Relaxed crystal structures

TiWTc2 (Fm-3m), relaxed in MS2:
{"group": "Fm-3m", "cell": {"a": 6.18}, "sites": [["Ti", "4a", 0, 0, 0], ["W", "4b", 0.5, 0.5, 0.5], ["Tc", "8c", 0.25, 0.25, 0.25]]}
